Relaxed structures from a DFT study of the intrinsic stacking fault on (111) in a random zinc-blende ZnSe0.25S0.75 alloy

They can include metastable forms and reference structures, such as a clean host or a free molecule. Learned potentials proposed many of the starting structures, and made any amorphous part.

The alloy (54 S, 18 Se and 72 Zn atoms), relaxed in r2SCAN:
144
Lattice="11.5774 -6.6842 0 0 13.3684 0 -1.9296 1.114 18.9245" pbc="T T T"
Zn 9.644 -1.008 0.325
Zn 0.081 2.183 0.339
Zn 5.766 -1.107 0.376
Zn 3.855 2.223 0.408
Zn 7.631 2.229 0.443
Zn 5.72 5.53 0.442
Zn 1.948 5.553 0.354
Zn 0.088 8.876 0.435
Zn 3.872 8.896 0.409
Zn 1.948 12.228 0.41
Zn 7.639 -4.408 0.472
Zn 9.716 5.608 0.49
S 5.757 -1.115 2.718
Se 9.624 -1.081 2.759
Se 0.022 2.178 2.784
S 3.893 2.219 2.76
S 7.688 2.277 2.78
Se 1.968 5.582 2.794
S 5.807 5.57 2.785
S 9.648 5.56 2.824
S 0.012 8.947 2.788
S 3.861 8.912 2.757
S 7.682 8.896 2.805
S 1.926 12.216 2.756
Zn 5.764 -3.326 3.491
Zn 3.837 -0.014 3.466
Zn 7.618 0.063 3.497
Zn 9.591 -3.375 3.59
Zn 2.009 3.294 3.634
Zn 9.642 3.335 3.557
Zn 5.774 3.363 3.575
Zn 3.956 6.728 3.602
Zn 7.719 6.675 3.569
Zn 0.001 6.767 3.618
Zn 1.953 10.02 3.561
Zn 0.017 13.265 3.619
S 9.688 -3.365 5.924
Se 3.812 0.001 5.903
Se 7.745 0.04 5.92
S 5.778 3.399 5.917
S 9.661 3.371 5.913
S 0.018 6.699 5.945
S 3.878 6.658 5.939
S 7.725 6.661 5.919
S 1.904 10.012 5.908
Se 5.766 9.981 5.924
S 1.937 3.348 5.967
S -0.019 13.349 5.956
Zn 1.958 7.792 6.644
Zn 7.778 -2.268 6.684
Zn 5.765 1.204 6.696
Zn 9.734 1.191 6.736
Zn 7.727 4.45 6.696
Zn 0.014 4.473 6.686
Zn 3.85 4.454 6.743
Zn 9.63 7.785 6.684
Zn 0.006 11.133 6.715
Zn 1.848 1.147 6.752
Zn 5.803 7.695 6.761
Zn 3.783 11.097 6.785
S 0.026 4.445 9.033
S 7.717 4.476 9.042
S 9.643 7.789 9.026
Se 7.73 -2.25 9.106
S 1.905 1.102 9.09
Se 5.764 1.147 9.116
S 9.678 1.175 9.075
S 3.859 4.447 9.095
Se 1.945 7.789 9.08
S 5.799 7.75 9.102
S 3.814 11.122 9.12
S 0.009 11.152 9.062
Zn 9.74 -1.052 9.795
Zn -0.024 2.221 9.776
Zn 9.655 5.58 9.758
Zn 5.71 -1.148 9.908
Zn 3.764 2.265 9.922
Zn 7.776 2.288 9.869
Zn 1.933 5.496 9.897
Zn 5.786 5.54 9.878
Zn 7.727 8.811 9.886
Zn 3.93 8.92 9.91
Zn -0.019 8.967 9.899
Zn 1.906 12.258 9.892
S 5.732 -1.117 12.245
Se 9.664 -1.075 12.219
Se 0.032 2.218 12.211
S 7.693 2.262 12.203
S 1.962 5.571 12.244
S 5.766 5.562 12.225
Se 9.642 5.564 12.196
S 0.045 8.913 12.237
S 3.863 8.905 12.246
S 7.654 8.89 12.224
S 1.96 12.233 12.242
S 3.855 2.231 12.264
Zn 7.63 0.054 12.932
Zn 9.572 -3.391 12.967
Zn 3.841 0.012 13.045
Zn 9.66 3.255 12.963
Zn 5.775 3.354 13.006
Zn 3.867 6.687 13.008
Zn 7.649 6.697 13.03
Zn 1.953 10.027 13.028
Zn 5.762 10.038 13.006
Zn 1.992 3.389 13.075
Zn 0.089 6.717 13.059
Zn 0.069 13.312 13.078
S 5.728 10.01 15.342
Se 9.659 -3.382 15.389
S 0.037 -0.017 15.416
S 3.826 0.008 15.396
Se 7.68 0.032 15.368
S 1.964 3.343 15.408
S 5.737 3.37 15.356
Se 9.674 3.352 15.383
S 0.072 6.69 15.4
S 3.856 6.681 15.358
S 7.693 6.686 15.364
S 1.965 10.024 15.381
Zn 7.623 -2.278 16.117
Zn 7.64 4.479 16.122
Zn 5.773 7.799 16.102
Zn 3.858 -2.214 16.176
Zn 1.924 1.13 16.195
Zn 9.727 1.07 16.207
Zn 5.694 1.184 16.195
Zn 0.077 4.482 16.177
Zn 3.854 4.486 16.183
Zn 9.648 7.682 16.194
Zn 1.975 7.816 16.182
Zn 0.096 11.158 16.213
S 3.828 -2.207 18.532
Se 7.71 -2.219 18.538
S 1.915 1.122 18.546
S 5.735 1.152 18.535
S 0.039 4.454 18.519
S 3.819 4.455 18.537
S -1.883 7.801 18.539
S 1.932 7.802 18.529
Se 5.774 7.797 18.545
S -1.887 14.44 18.539
Se 7.724 4.44 18.56
S 0.044 11.131 18.558

The alloy (54 S, 18 Se and 72 Zn atoms), relaxed in r2SCAN:
144
Lattice="11.5774 -6.6842 0 0 13.3684 0 0 -2.2281 18.925" pbc="T T T"
Zn 1.965 -1.139 0.341
Zn 0.083 2.185 0.314
Zn 3.861 2.215 0.336
Zn 7.625 -4.403 0.435
Zn 5.768 -1.099 0.411
Zn 9.636 -0.999 0.427
Zn 5.71 5.519 0.431
Zn 1.941 5.552 0.441
Zn 0.091 8.875 0.437
Zn 3.864 8.894 0.406
Zn 7.638 2.22 0.456
Zn 9.726 5.605 0.47
Se 11.566 -4.452 2.751
S 7.672 -4.446 2.76
Se 1.946 -1.162 2.783
S 5.819 -1.12 2.762
S 9.63 -1.042 2.771
Se 3.895 2.238 2.782
S 7.735 2.24 2.794
S 1.929 5.602 2.791
S 5.773 5.566 2.772
S 9.639 5.557 2.802
S 0.006 8.891 2.789
S 3.853 8.872 2.753
Zn 5.75 -3.348 3.487
Zn 9.564 -3.27 3.464
Zn 7.699 6.69 3.472
Zn 11.531 -6.722 3.626
Zn 3.935 -0.045 3.631
Zn 7.706 0.027 3.569
Zn 11.574 0.001 3.573
Zn 9.665 3.331 3.556
Zn 1.929 3.417 3.615
Zn 5.876 3.383 3.611
Zn 3.869 6.678 3.567
Zn 1.939 9.918 3.605
Se 5.736 -3.339 5.918
Se 9.682 -3.3 5.898
S 0.043 -0.025 5.948
S 7.707 0.055 5.913
S 5.804 3.314 5.945
S 9.659 3.316 5.91
S 1.949 3.357 5.943
Se 7.698 6.634 5.912
S 0.014 6.716 5.922
S 3.83 6.671 5.912
S 1.908 10.007 5.946
S 3.865 0.007 5.965
Zn 3.886 4.451 6.647
Zn 9.702 -5.605 6.679
Zn 7.703 -2.141 6.688
Zn 1.948 1.135 6.693
Zn 5.78 1.108 6.744
Zn 9.654 1.108 6.695
Zn 11.559 4.437 6.689
Zn 0.087 4.532 6.735
Zn 1.936 7.796 6.719
Zn 3.769 -2.193 6.755
Zn 7.736 4.35 6.756
Zn 5.717 7.75 6.781
S 1.956 1.106 9.039
S 9.644 1.135 9.041
S 11.571 4.445 9.03
Se 9.659 -5.59 9.102
S 3.83 -2.238 9.092
Se 7.694 -2.196 9.111
S 5.786 1.106 9.095
S 7.729 4.408 9.098
S 0.03 4.518 9.074
Se 3.875 4.45 9.082
S 1.938 7.813 9.065
S 5.746 7.78 9.117
Zn 1.902 -1.119 9.78
Zn 0.09 2.292 9.795
Zn 0.004 8.92 9.762
Zn 7.641 -4.489 9.907
Zn 5.693 -1.078 9.918
Zn 9.705 -1.054 9.867
Zn 3.863 2.157 9.9
Zn 7.714 2.198 9.878
Zn 9.655 5.471 9.884
Zn 1.91 5.627 9.899
Zn 5.862 5.58 9.909
Zn 3.838 8.916 9.891
S 7.668 -4.461 12.244
Se 1.96 -1.124 12.213
S 9.622 -1.082 12.2
S 3.889 2.232 12.246
S 7.691 2.217 12.224
Se 11.57 2.216 12.199
Se 0.016 2.268 12.22
S 9.583 5.547 12.223
S 1.975 5.572 12.237
S 5.797 5.563 12.246
S 3.894 8.888 12.241
S 5.784 -1.112 12.261
Zn 9.562 -3.287 12.937
Zn 11.5 -6.732 12.969
Zn 5.777 -3.33 13.039
Zn 7.705 0.008 13.006
Zn 5.794 3.347 13.009
Zn 9.576 3.353 13.025
Zn 0.011 6.591 12.969
Zn 3.886 6.682 13.028
Zn 7.694 6.696 13.012
Zn 3.921 0.048 13.072
Zn 2.016 3.379 13.062
Zn 2 9.966 13.07
S 7.658 6.673 15.35
S 5.769 -3.334 15.388
Se 9.613 -3.303 15.374
Se 0.007 -0.03 15.392
S 3.89 0.007 15.405
S 7.67 0.02 15.356
S 5.779 3.343 15.359
S 9.619 3.342 15.357
S 1.992 3.355 15.404
Se 0.023 6.682 15.389
S 3.897 6.675 15.381
S 1.968 10.007 15.406
Zn 9.55 -5.605 16.13
Zn 9.57 1.135 16.12
Zn 7.7 4.457 16.098
Zn 3.864 -2.216 16.168
Zn 7.631 -2.162 16.215
Zn 5.791 1.144 16.17
Zn 2.004 1.152 16.178
Zn 11.576 4.343 16.173
Zn 0.075 4.405 16.245
Zn 3.895 4.469 16.195
Zn 2.024 7.809 16.198
Zn 5.782 7.817 16.176
S 3.866 -2.228 18.512
S 1.967 1.133 18.52
S 5.77 1.108 18.52
S 3.843 4.45 18.547
Se 7.7 4.45 18.54
S 1.97 7.778 18.539
S 5.741 7.832 18.532
S 0.044 11.104 18.515
Se 9.637 -5.536 18.553
S 7.673 -2.2 18.561
Se 9.655 1.091 18.558
S 0.04 4.442 18.584

The alloy (54 S, 18 Se and 72 Zn atoms), relaxed in r2SCAN:
144
Lattice="11.5774 -6.6842 0 0 13.3684 0 1.9296 1.114 18.9247" pbc="T T T"
Zn 3.859 2.207 0.331
Zn 1.948 5.55 0.324
Zn 5.759 -1.117 0.403
Zn 9.634 -1.008 0.393
Zn 0.084 2.185 0.418
Zn 7.631 2.225 0.449
Zn 5.716 5.523 0.363
Zn 0.085 8.89 0.414
Zn 3.874 8.901 0.428
Zn 1.961 12.233 0.437
Zn 9.718 5.617 0.478
Zn 7.623 8.958 0.468
S 9.617 -1.089 2.732
S 11.572 -4.487 2.768
S 5.776 -1.149 2.751
Se 3.872 2.179 2.776
S 7.737 2.226 2.787
S 11.578 2.275 2.761
Se 1.913 5.575 2.757
Se 5.815 5.578 2.8
S 9.689 5.591 2.811
S 3.861 8.943 2.783
S 7.699 8.929 2.798
S 1.928 12.23 2.788
Zn 9.646 -3.324 3.45
Zn 7.685 -0.012 3.478
Zn 11.496 0.066 3.491
Zn 9.652 3.363 3.548
Zn 3.862 -0.107 3.602
Zn 1.875 3.295 3.612
Zn 5.851 3.297 3.649
Zn 7.809 6.73 3.597
Zn 11.607 6.68 3.582
Zn 3.852 6.763 3.62
Zn 1.929 10.022 3.57
Zn 5.788 10.031 3.578
Se 9.635 -3.389 5.897
S 3.837 -0.02 5.944
Se 7.67 -0.001 5.912
Se 11.611 0.041 5.916
S 1.97 3.317 5.938
S 9.643 3.397 5.9
S 3.875 6.701 5.947
S 7.736 6.656 5.937
S 11.594 6.662 5.926
S 5.757 10.014 5.919
S 1.945 10.059 5.92
S 5.792 3.348 5.978
Zn 5.818 7.79 6.645
Zn 11.633 -2.267 6.683
Zn 1.918 1.1 6.695
Zn 9.629 1.206 6.687
Zn 11.584 4.449 6.696
Zn 3.872 4.477 6.694
Zn 7.715 4.45 6.737
Zn 2.017 7.878 6.741
Zn 3.864 11.14 6.723
Zn 7.652 -2.279 6.776
Zn 5.702 1.143 6.753
Zn 9.663 7.698 6.752
S 1.925 1.103 9.033
S 3.882 4.446 9.04
S 11.574 4.475 9.043
S 7.675 -2.248 9.113
Se 11.587 -2.25 9.105
S 5.76 1.102 9.091
Se 9.623 1.148 9.11
S 7.719 4.447 9.09
Se 5.804 7.79 9.081
S 9.657 7.751 9.096
S 1.959 7.858 9.079
S 3.867 11.153 9.067
Zn 3.834 2.222 9.781
Zn 2.018 5.632 9.799
Zn 1.934 12.261 9.762
Zn 11.583 -4.557 9.884
Zn 5.767 -1.111 9.89
Zn 9.568 -1.146 9.905
Zn 7.622 2.265 9.917
Zn 11.634 2.287 9.871
Zn 5.793 5.496 9.896
Zn 9.645 5.541 9.876
Zn 7.791 8.921 9.908
Zn 3.84 8.966 9.901
S 11.511 -4.479 12.223
S 5.821 -1.133 12.241
S 9.593 -1.115 12.241
Se 3.888 2.218 12.215
S 11.555 2.258 12.204
Se 1.944 5.608 12.223
S 5.821 5.571 12.243
S 9.627 5.562 12.224
S 3.906 8.911 12.238
S 7.727 8.909 12.245
Se 1.924 12.244 12.198
S 7.714 2.232 12.259
Zn 11.488 0.052 12.94
Zn 9.624 -3.326 13.009
Zn 7.704 0.014 13.043
Zn 1.849 3.291 12.97
Zn 9.637 3.351 13.001
Zn 7.727 6.689 13.001
Zn 11.512 6.697 13.03
Zn 1.944 9.936 12.97
Zn 5.814 10.03 13.023
Zn 3.927 -0.058 13.077
Zn 5.85 3.388 13.071
Zn 3.947 6.716 13.06
S 9.591 -3.349 15.346
S 9.602 3.359 15.35
S 7.714 6.685 15.35
S 3.89 -0.018 15.415
S 7.691 0.008 15.393
Se 11.534 0.027 15.377
Se 1.93 3.301 15.393
S 5.816 3.34 15.404
S 3.922 6.689 15.402
S 11.559 6.688 15.364
Se 1.957 10.034 15.39
S 5.822 10.03 15.375
Zn 11.485 -2.275 16.149
Zn 11.496 4.481 16.116
Zn 9.636 7.804 16.085
Zn 7.715 -2.214 16.175
Zn 1.934 1.005 16.213
Zn 5.784 1.119 16.182
Zn 9.554 1.179 16.214
Zn 3.924 4.477 16.172
Zn 7.718 4.481 16.154
Zn 1.997 7.752 16.218
Zn 5.828 7.822 16.166
Zn 3.956 11.161 16.219
S 7.681 -2.207 18.532
S 5.781 1.098 18.528
S 3.882 4.445 18.513
S 7.69 4.441 18.501
S 5.78 7.815 18.511
Se 9.64 7.805 18.523
Se 11.576 -2.216 18.577
S 1.986 1.086 18.564
S 9.593 1.14 18.56
Se 11.574 4.448 18.553
S 1.956 7.801 18.551
S 3.908 11.139 18.565

The alloy (54 S, 18 Se and 72 Zn atoms), relaxed in r2SCAN:
144
Lattice="11.5774 -6.6842 0 0 13.3684 0 0 -2.2281 18.9246" pbc="T T T"
Zn 1.953 1.127 0.308
Zn 0.1 4.486 0.328
Zn 3.87 4.477 0.328
Zn 9.721 -5.64 0.437
Zn 3.853 -2.192 0.402
Zn 7.633 -2.187 0.413
Zn 9.654 1.017 0.431
Zn 5.771 1.123 0.421
Zn 1.939 7.821 0.423
Zn 5.705 7.859 0.394
Zn 0.074 11.152 0.446
Zn 7.637 4.39 0.45
S 5.773 7.824 2.731
S 9.625 -5.621 2.769
S 3.852 -2.222 2.75
S 7.678 -2.21 2.752
Se 11.574 -2.19 2.757
Se 1.933 1.081 2.755
S 5.817 1.091 2.773
S 9.644 1.107 2.783
S 7.724 4.419 2.78
S 11.572 4.433 2.791
Se 3.905 4.486 2.773
S 1.934 7.854 2.778
Zn 9.572 -3.384 3.465
Zn 5.769 -3.337 3.48
Zn 7.671 6.658 3.464
Zn 11.516 -6.736 3.591
Zn 3.935 -0.041 3.592
Zn 7.734 -0.007 3.567
Zn 1.937 3.344 3.637
Zn 5.862 3.281 3.605
Zn 9.647 3.325 3.551
Zn 0.013 6.782 3.601
Zn 3.859 6.79 3.589
Zn 1.938 10.06 3.575
Se 5.745 -3.34 5.917
Se 9.688 -3.319 5.901
S 0.035 -0.025 5.925
S 3.865 0.007 5.939
S 7.719 0.047 5.916
S 5.797 3.289 5.942
S 9.652 3.317 5.91
Se 7.685 6.625 5.91
S 0.021 6.74 5.945
S 3.827 6.691 5.93
S 1.908 10.041 5.927
S 1.95 3.344 5.96
Zn 3.888 4.454 6.636
Zn 9.695 -5.621 6.682
Zn 3.777 -2.184 6.748
Zn 7.713 -2.149 6.689
Zn 1.945 1.12 6.693
Zn 5.78 1.089 6.744
Zn 9.651 1.115 6.71
Zn 11.552 4.445 6.685
Zn 0.088 4.537 6.726
Zn 1.94 7.832 6.724
Zn 7.723 4.341 6.753
Zn 5.719 7.756 6.796
S 1.954 1.098 9.036
S 11.569 4.445 9.026
Se 9.658 -5.597 9.103
S 3.834 -2.237 9.085
Se 7.7 -2.199 9.112
S 5.786 1.099 9.093
S 9.642 1.136 9.054
S 7.724 4.404 9.097
S 0.029 4.518 9.069
Se 3.876 4.451 9.075
S 1.939 7.825 9.068
S 5.748 7.782 9.129
Zn 1.903 -1.125 9.777
Zn 0.09 2.291 9.788
Zn 0.003 8.924 9.767
Zn 7.646 -4.489 9.914
Zn 5.697 -1.082 9.917
Zn 9.708 -1.055 9.873
Zn 3.861 2.156 9.89
Zn 7.709 2.197 9.882
Zn 9.651 5.465 9.884
Zn 1.91 5.631 9.889
Zn 5.86 5.578 9.912
Zn 3.839 8.922 9.895
S 7.669 -4.46 12.25
Se 1.959 -1.125 12.21
S 9.626 -1.083 12.207
S 3.888 2.232 12.237
S 7.692 2.219 12.229
Se 11.572 2.222 12.204
Se 0.015 2.266 12.214
S 9.581 5.546 12.223
S 1.975 5.575 12.228
S 5.794 5.565 12.25
S 3.893 8.896 12.245
S 5.787 -1.112 12.258
Zn 9.565 -3.289 12.945
Zn 11.498 -6.734 12.965
Zn 5.779 -3.327 13.042
Zn 7.707 0.007 13.006
Zn 5.791 3.345 13.008
Zn 2.016 3.38 13.049
Zn 9.577 3.354 13.031
Zn 0.016 6.597 12.969
Zn 3.882 6.689 13.024
Zn 7.693 6.696 13.014
Zn 3.923 0.048 13.063
Zn 2.001 9.971 13.082
S 5.77 -3.331 15.39
Se 9.616 -3.318 15.383
Se 0.007 -0.042 15.388
S 3.894 0.002 15.395
S 7.672 0.013 15.356
S 5.772 3.337 15.358
S 9.62 3.34 15.364
S 1.992 3.355 15.391
Se 0.031 6.693 15.39
S 3.889 6.691 15.378
S 7.656 6.667 15.351
S 1.97 10.016 15.419
Zn 9.555 -5.626 16.134
Zn 2.005 1.146 16.148
Zn 9.569 1.13 16.114
Zn 7.694 4.448 16.09
Zn 3.87 -2.212 16.176
Zn 7.637 -2.17 16.213
Zn 5.791 1.135 16.166
Zn 11.575 4.342 16.189
Zn 0.077 4.413 16.221
Zn 3.889 4.485 16.17
Zn 2.024 7.826 16.217
Zn 5.783 7.819 16.167
S 3.878 -2.219 18.519
S 1.976 1.117 18.481
S 5.761 1.089 18.512
Se 9.655 1.09 18.546
Se 7.685 4.447 18.526
S 3.834 4.479 18.514
S 5.749 7.833 18.517
S 0.043 11.105 18.53
Se 9.638 -5.57 18.554
S 7.685 -2.211 18.555
S 0.041 4.47 18.552
S 1.967 7.806 18.56

The alloy (54 S, 18 Se and 72 Zn atoms), relaxed in r2SCAN:
144
Lattice="11.5774 -6.6842 0 0 13.3684 0 1.9296 1.114 18.9246" pbc="T T T"
Zn 1.949 1.124 0.313
Zn 0.094 4.472 0.322
Zn 3.87 4.476 0.319
Zn 7.626 -2.2 0.404
Zn 9.652 1.025 0.394
Zn 5.763 1.13 0.408
Zn 9.714 7.722 0.449
Zn 1.951 7.826 0.396
Zn 5.715 7.862 0.44
Zn 0.076 11.154 0.446
Zn 3.861 11.174 0.42
Zn 7.635 4.4 0.469
S 7.669 -2.233 2.74
S 9.636 1.125 2.738
S 1.954 7.867 2.744
Se 11.561 -2.219 2.751
Se 1.924 1.074 2.762
S 5.803 1.107 2.756
S 7.719 4.436 2.803
S 11.579 4.434 2.791
Se 3.901 4.487 2.762
S 9.62 7.734 2.783
S 5.795 7.833 2.789
S 3.874 11.141 2.774
Zn 9.553 -3.401 3.479
Zn 7.728 -0.016 3.475
Zn 11.595 0.102 3.487
Zn 9.649 3.334 3.542
Zn 3.933 -0.035 3.595
Zn 1.944 3.341 3.634
Zn 5.854 3.289 3.611
Zn 11.508 6.628 3.61
Zn 7.689 6.658 3.56
Zn 3.855 6.785 3.581
Zn 5.78 10.042 3.573
Zn 1.945 10.063 3.57
Se 9.615 -3.405 5.922
S 3.848 0.001 5.94
Se 7.682 -0.001 5.913
Se 11.635 0.048 5.916
S 9.645 3.39 5.9
S 7.708 6.639 5.914
S 3.873 6.704 5.92
S 11.571 6.654 5.949
S 5.757 10.02 5.919
S 1.951 10.072 5.923
S 1.979 3.322 5.957
S 5.788 3.344 5.951
Zn 5.808 7.792 6.638
Zn 11.628 -2.267 6.672
Zn 1.911 1.098 6.687
Zn 9.643 1.201 6.689
Zn 7.709 4.439 6.727
Zn 11.581 4.44 6.709
Zn 3.882 4.486 6.694
Zn 2.032 7.889 6.745
Zn 3.87 11.157 6.719
Zn 7.644 -2.275 6.792
Zn 5.714 1.15 6.755
Zn 9.63 7.679 6.758
S 1.923 1.103 9.029
S 3.889 4.45 9.036
Se 11.585 -2.25 9.097
S 7.673 -2.244 9.125
S 5.766 1.106 9.09
Se 9.63 1.145 9.112
S 7.719 4.445 9.082
S 11.575 4.471 9.054
S 9.646 7.745 9.101
Se 5.803 7.792 9.074
S 1.966 7.861 9.08
S 3.868 11.161 9.064
Zn 3.834 2.223 9.773
Zn 2.019 5.631 9.791
Zn 1.934 12.264 9.766
Zn 11.578 -4.559 9.877
Zn 5.765 -1.105 9.894
Zn 9.572 -1.147 9.911
Zn 7.629 2.265 9.915
Zn 11.639 2.283 9.878
Zn 5.798 5.499 9.893
Zn 9.642 5.536 9.88
Zn 7.785 8.922 9.912
Zn 3.844 8.974 9.899
S 11.507 -4.48 12.218
S 5.819 -1.131 12.244
S 9.595 -1.118 12.248
Se 3.889 2.22 12.207
S 11.557 2.256 12.211
Se 1.945 5.607 12.217
S 5.821 5.571 12.238
S 9.622 5.558 12.227
S 3.905 8.915 12.236
S 7.721 8.906 12.249
Se 1.922 12.246 12.204
S 7.718 2.23 12.256
Zn 11.492 0.049 12.945
Zn 9.62 -3.332 13.012
Zn 7.705 0.014 13.04
Zn 1.849 3.29 12.963
Zn 9.638 3.348 13.006
Zn 7.723 6.687 13.007
Zn 11.505 6.698 13.029
Zn 1.944 9.938 12.974
Zn 5.811 10.031 13.027
Zn 3.927 -0.053 13.079
Zn 5.854 3.388 13.065
Zn 3.948 6.719 13.052
S 9.583 -3.358 15.35
S 3.896 -0.006 15.417
S 7.697 0.008 15.39
Se 11.546 0.023 15.383
Se 1.937 3.303 15.385
S 5.828 3.343 15.397
S 9.604 3.354 15.355
S 3.93 6.698 15.394
S 7.706 6.681 15.356
S 11.546 6.689 15.363
Se 1.96 10.036 15.395
S 5.816 10.034 15.379
Zn 11.483 -2.286 16.13
Zn 3.937 4.486 16.147
Zn 11.497 4.48 16.111
Zn 9.621 7.794 16.097
Zn 7.709 -2.21 16.17
Zn 1.924 1.004 16.191
Zn 5.798 1.128 16.178
Zn 9.564 1.169 16.209
Zn 7.725 4.48 16.164
Zn 2.01 7.752 16.218
Zn 5.827 7.829 16.174
Zn 3.953 11.175 16.216
S 7.672 -2.204 18.521
Se 11.562 -2.237 18.55
S 1.967 1.081 18.533
S 5.803 1.117 18.522
S 9.607 1.124 18.55
S 7.696 4.437 18.51
Se 11.579 4.446 18.542
S 3.907 4.456 18.479
S 1.975 7.805 18.548
S 5.781 7.824 18.519
Se 9.608 7.792 18.536
S 3.9 11.158 18.558

The alloy (54 S, 18 Se and 72 Zn atoms), relaxed in r2SCAN:
144
Lattice="11.5774 -6.6842 0 0 13.3684 0 -1.9296 1.114 18.9249" pbc="T T T"
Zn 1.941 1.13 0.295
Zn 0.094 4.478 0.348
Zn 3.867 4.475 0.318
Zn 3.856 -2.202 0.376
Zn 7.641 -2.203 0.412
Zn 9.663 1.024 0.404
Zn 5.773 1.132 0.39
Zn 1.944 7.818 0.425
Zn 5.715 7.851 0.414
Zn 0.075 11.156 0.446
Zn 7.638 4.401 0.474
Zn 9.714 7.731 0.474
Se 1.911 1.089 2.739
S 5.823 1.111 2.735
S 9.663 1.13 2.748
S 3.861 11.126 2.719
S 7.691 -2.236 2.75
S 7.728 4.44 2.809
Se -0.017 4.478 2.784
Se 3.891 4.478 2.761
S 5.785 7.808 2.755
S 9.613 7.753 2.813
S 1.941 7.851 2.781
S 0.001 11.129 2.791
Zn 3.933 -0.044 3.487
Zn 7.748 -0.006 3.464
Zn 5.769 10.025 3.482
Zn 9.571 -3.39 3.56
Zn 5.852 3.295 3.6
Zn 9.657 3.335 3.552
Zn 7.675 6.665 3.564
Zn 0.008 6.78 3.583
Zn 3.863 6.771 3.592
Zn 1.943 10.065 3.562
Zn -0.067 13.32 3.615
Zn 1.94 3.338 3.657
S 9.679 -3.368 5.906
Se 3.828 -0.003 5.921
Se 7.775 0.03 5.9
S 5.791 3.38 5.937
S 9.666 3.378 5.913
S 0.02 6.707 5.922
S 3.857 6.658 5.933
S 7.708 6.657 5.919
S 1.905 10.027 5.912
Se 5.764 9.973 5.921
S 1.923 3.354 5.984
S -0.037 13.366 5.954
Zn 1.949 7.804 6.645
Zn 7.776 -2.273 6.682
Zn 1.846 1.146 6.744
Zn 5.793 1.183 6.703
Zn 9.745 1.196 6.736
Zn 3.852 4.449 6.734
Zn 7.731 4.448 6.705
Zn -0.003 4.484 6.683
Zn 9.61 7.792 6.687
Zn 0.006 11.148 6.713
Zn 5.786 7.689 6.761
Zn 3.79 11.094 6.797
S 0.018 4.45 9.03
S 9.636 7.792 9.027
Se 7.728 -2.252 9.103
S 1.903 1.103 9.084
Se 5.774 1.141 9.122
S 9.68 1.177 9.074
S 3.858 4.447 9.088
S 7.718 4.477 9.051
S 5.791 7.747 9.103
Se 1.94 7.794 9.08
S 3.814 11.122 9.129
S 0.008 11.16 9.06
Zn 9.734 -1.049 9.795
Zn -0.027 2.224 9.769
Zn 9.655 5.583 9.763
Zn 5.713 -1.151 9.916
Zn 3.766 2.263 9.911
Zn 7.781 2.289 9.876
Zn 1.931 5.497 9.888
Zn 5.783 5.537 9.881
Zn 7.719 8.81 9.885
Zn 3.927 8.919 9.915
Zn -0.02 8.975 9.898
Zn 1.905 12.262 9.893
S 1.961 -1.131 12.243
Se 9.664 -1.076 12.219
Se 0.031 2.219 12.205
S 7.699 2.256 12.21
S 1.961 5.573 12.235
S 5.763 5.557 12.228
Se 9.643 5.563 12.202
S 0.046 8.918 12.235
S 7.65 8.887 12.223
S 5.739 -1.121 12.251
S 3.858 2.23 12.254
S 3.864 8.906 12.252
Zn 7.635 0.05 12.947
Zn 9.57 -3.394 12.963
Zn 3.848 0.014 13.039
Zn 5.778 3.346 13.006
Zn 9.662 3.255 12.974
Zn 3.863 6.687 13.008
Zn 7.647 6.695 13.029
Zn 1.953 10.032 13.026
Zn 5.763 10.035 13.016
Zn 1.994 3.389 13.062
Zn 0.089 6.722 13.05
Zn 0.069 13.315 13.08
Se 9.656 -3.384 15.385
S 0.034 -0.008 15.418
S 3.838 0.01 15.388
Se 7.689 0.02 15.385
S 1.965 3.348 15.395
Se 9.673 3.349 15.394
S 5.742 3.352 15.356
S 0.068 6.7 15.391
S 3.845 6.684 15.358
S 7.687 6.683 15.362
S 1.959 10.036 15.379
S 5.729 10.008 15.352
Zn 7.628 -2.288 16.136
Zn 0.074 4.491 16.146
Zn 7.634 4.476 16.114
Zn 5.766 7.792 16.098
Zn 3.855 -2.209 16.166
Zn 1.937 1.132 16.17
Zn 9.729 1.067 16.223
Zn 5.708 1.167 16.21
Zn 3.864 4.482 16.161
Zn 9.638 7.686 16.192
Zn 1.963 7.832 16.174
Zn 0.089 11.169 16.213
S 3.826 -2.205 18.515
S 1.943 1.123 18.512
S 3.838 4.444 18.507
Se 7.721 4.442 18.546
S 0.041 4.464 18.479
S 1.913 7.823 18.519
Se 5.761 7.79 18.536
S 9.677 7.766 18.534
Se 7.714 -2.238 18.557
S 5.759 1.122 18.552
S -1.88 7.802 18.555
S 0.031 11.144 18.554
